Relaxed structures: Pt(001) on KCl(110) (rock salt structure)

The metal film is strained to fit the substrate, and the learned potential PET-MAD placed it. DFT then relaxed the substrate's upper half and the film's two nearest planes, with the rest of the film rigid.

The substrate's slab alone (20 Cl and 20 K atoms), relaxed in r2SCAN+rVV10:
40
Lattice="4.4089 6.2352 0 -13.2268 12.4703 0 0 0 26.3042" pbc="T T F"
K -2.206 3.114 5.544
K 2.203 3.114 5.544
Cl -2.202 6.231 5.5
Cl 2.207 6.231 5.5
K -6.615 9.35 5.544
K -2.206 9.35 5.544
Cl -11.02 12.466 5.5
Cl -6.611 12.466 5.5
Cl -2.202 12.466 5.5
K -6.615 15.585 5.544
K 0 0 7.645
Cl 0 3.118 7.645
K -4.409 6.235 7.645
K 0 6.235 7.645
Cl -8.818 9.353 7.645
Cl -4.409 9.353 7.645
Cl 0 9.353 7.645
K -8.818 12.47 7.645
K -4.409 12.47 7.645
Cl -8.818 15.588 7.645
K -2.21 3.126 9.922
Cl -6.612 6.247 9.911
Cl -2.204 6.244 9.909
Cl 2.204 6.241 9.909
K -6.607 9.359 9.932
K -2.199 9.364 9.937
Cl -11.024 12.477 9.913
Cl -6.616 12.478 9.911
K -11.008 15.594 9.92
K -6.62 15.595 9.933
K -0.005 0.019 12.003
K -0.001 6.242 12
K -4.406 6.252 12.001
Cl -8.818 9.357 12.043
Cl -4.414 9.376 12.025
Cl -0.024 9.364 12.019
K -8.818 12.468 11.996
K -4.408 12.475 11.996
Cl -8.817 15.6 12.021
Cl -0.028 3.129 12.059

The substrate's slab alone (20 Cl and 20 K atoms), relaxed in r2SCAN+rVV10:
40
Lattice="4.4089 6.2352 0 -13.2268 12.4703 0 0 0 26.3042" pbc="T T F"
K -2.206 3.114 5.544
K 2.203 3.114 5.544
Cl -2.202 6.231 5.5
Cl 2.207 6.231 5.5
K -6.615 9.35 5.544
K -2.206 9.35 5.544
Cl -11.02 12.466 5.5
Cl -6.611 12.466 5.5
Cl -2.202 12.466 5.5
K -6.615 15.585 5.544
K 0 0 7.645
Cl 0 3.118 7.645
K -4.409 6.235 7.645
K 0 6.235 7.645
Cl -8.818 9.353 7.645
Cl -4.409 9.353 7.645
Cl 0 9.353 7.645
K -8.818 12.47 7.645
K -4.409 12.47 7.645
Cl -8.818 15.588 7.645
K -2.204 3.118 9.85
K 2.205 3.118 9.85
Cl -6.613 6.235 9.85
Cl -2.204 6.235 9.85
Cl 2.205 6.235 9.85
K -6.613 9.353 9.85
K -2.204 9.353 9.85
Cl -11.022 12.47 9.85
Cl -6.613 12.47 9.85
K -6.613 15.588 9.85
K 0.001 0 11.95
K -4.408 6.235 11.95
K 0.001 6.235 11.95
K -8.817 12.47 11.95
K -4.408 12.47 11.95
Cl -0.002 3.113 11.988
Cl -8.82 9.348 11.988
Cl -4.411 9.348 11.988
Cl -0.002 9.348 11.988
Cl -8.82 15.583 11.988

The strained film alone (72 Pt atoms), relaxed in r2SCAN+rVV10:
72
Lattice="4.4089 6.2352 0 -13.2268 12.4703 0 0 0 26.3042" pbc="T T F"
Pt -0.542 0.67 14.259
Pt -1.032 3.442 14.259
Pt 1.662 3.788 14.259
Pt -4.216 5.866 14.259
Pt -1.522 6.213 14.259
Pt 1.172 6.559 14.259
Pt -7.401 8.291 14.259
Pt -4.706 8.638 14.259
Pt -2.012 8.984 14.259
Pt 0.682 9.33 14.259
Pt -10.585 10.716 14.259
Pt -7.89 11.062 14.259
Pt -5.196 11.409 14.259
Pt -2.502 11.755 14.259
Pt -11.075 13.487 14.259
Pt -8.38 13.833 14.259
Pt -5.686 14.18 14.259
Pt -8.87 16.605 14.259
Pt 0.56 2.231 16.188
Pt -2.624 4.656 16.188
Pt 0.07 5.002 16.188
Pt 2.765 5.348 16.188
Pt -5.808 7.08 16.188
Pt -3.114 7.427 16.188
Pt -0.42 7.773 16.188
Pt 2.275 8.12 16.188
Pt -8.992 9.505 16.188
Pt -6.298 9.852 16.188
Pt -3.604 10.198 16.188
Pt -0.909 10.544 16.188
Pt -12.177 11.93 16.188
Pt -9.482 12.276 16.188
Pt -6.788 12.623 16.188
Pt -4.094 12.969 16.188
Pt -9.972 15.048 16.188
Pt -7.278 15.394 16.188
Pt -0.541 0.675 18.138
Pt -1.031 3.446 18.138
Pt 1.663 3.792 18.138
Pt -4.215 5.871 18.138
Pt -1.521 6.217 18.138
Pt 1.174 6.564 18.138
Pt -7.399 8.296 18.138
Pt -4.705 8.642 18.138
Pt -2.011 8.988 18.138
Pt 0.684 9.335 18.138
Pt -10.584 10.72 18.138
Pt -7.889 11.067 18.138
Pt -5.195 11.413 18.138
Pt -2.501 11.759 18.138
Pt -11.073 13.492 18.138
Pt -8.379 13.838 18.138
Pt -5.685 14.184 18.138
Pt -8.869 16.609 18.138
Pt 0.561 2.234 20.101
Pt -2.623 4.658 20.101
Pt 0.071 5.005 20.101
Pt 2.766 5.351 20.101
Pt -5.807 7.083 20.101
Pt -3.113 7.43 20.101
Pt -0.419 7.776 20.101
Pt 2.276 8.122 20.101
Pt -8.991 9.508 20.101
Pt -6.297 9.854 20.101
Pt -3.603 10.201 20.101
Pt -0.908 10.547 20.101
Pt -12.176 11.933 20.101
Pt -9.481 12.279 20.101
Pt -6.787 12.625 20.101
Pt -4.093 12.972 20.101
Pt -9.971 15.05 20.101
Pt -7.277 15.397 20.101
